Relaxed crystal structures

TaBi2 (C2/m), relaxed in r2SCAN:
{"group": "C2/m", "cell": {"a": 10.789, "b": 3.826, "c": 8.601, "beta": 121.15}, "sites": [["Ta", "4i", 0.1454, 0, 0.1828], ["Bi", "4i", 0.4063, 0, 0.1147], ["Bi", "4i", 0.1524, 0, 0.5392]]}

TaIrAl2 (Fm-3m), relaxed in r2SCAN:
{"group": "Fm-3m", "cell": {"a": 6.216}, "sites": [["Ta", "4a", 0, 0, 0], ["Ir", "4b", 0.5, 0.5, 0.5], ["Al", "8c", 0.25, 0.25, 0.25]]}

TlTaTe2 (P-6m2), relaxed in r2SCAN:
{"group": "P-6m2", "cell": {"a": 3.71, "c": 9.458}, "sites": [["Ta", "1a", 0, 0, 0], ["Te", "2h", "1/3", "2/3", 0.1898], ["Tl", "1f", "2/3", "1/3", 0.5]]}
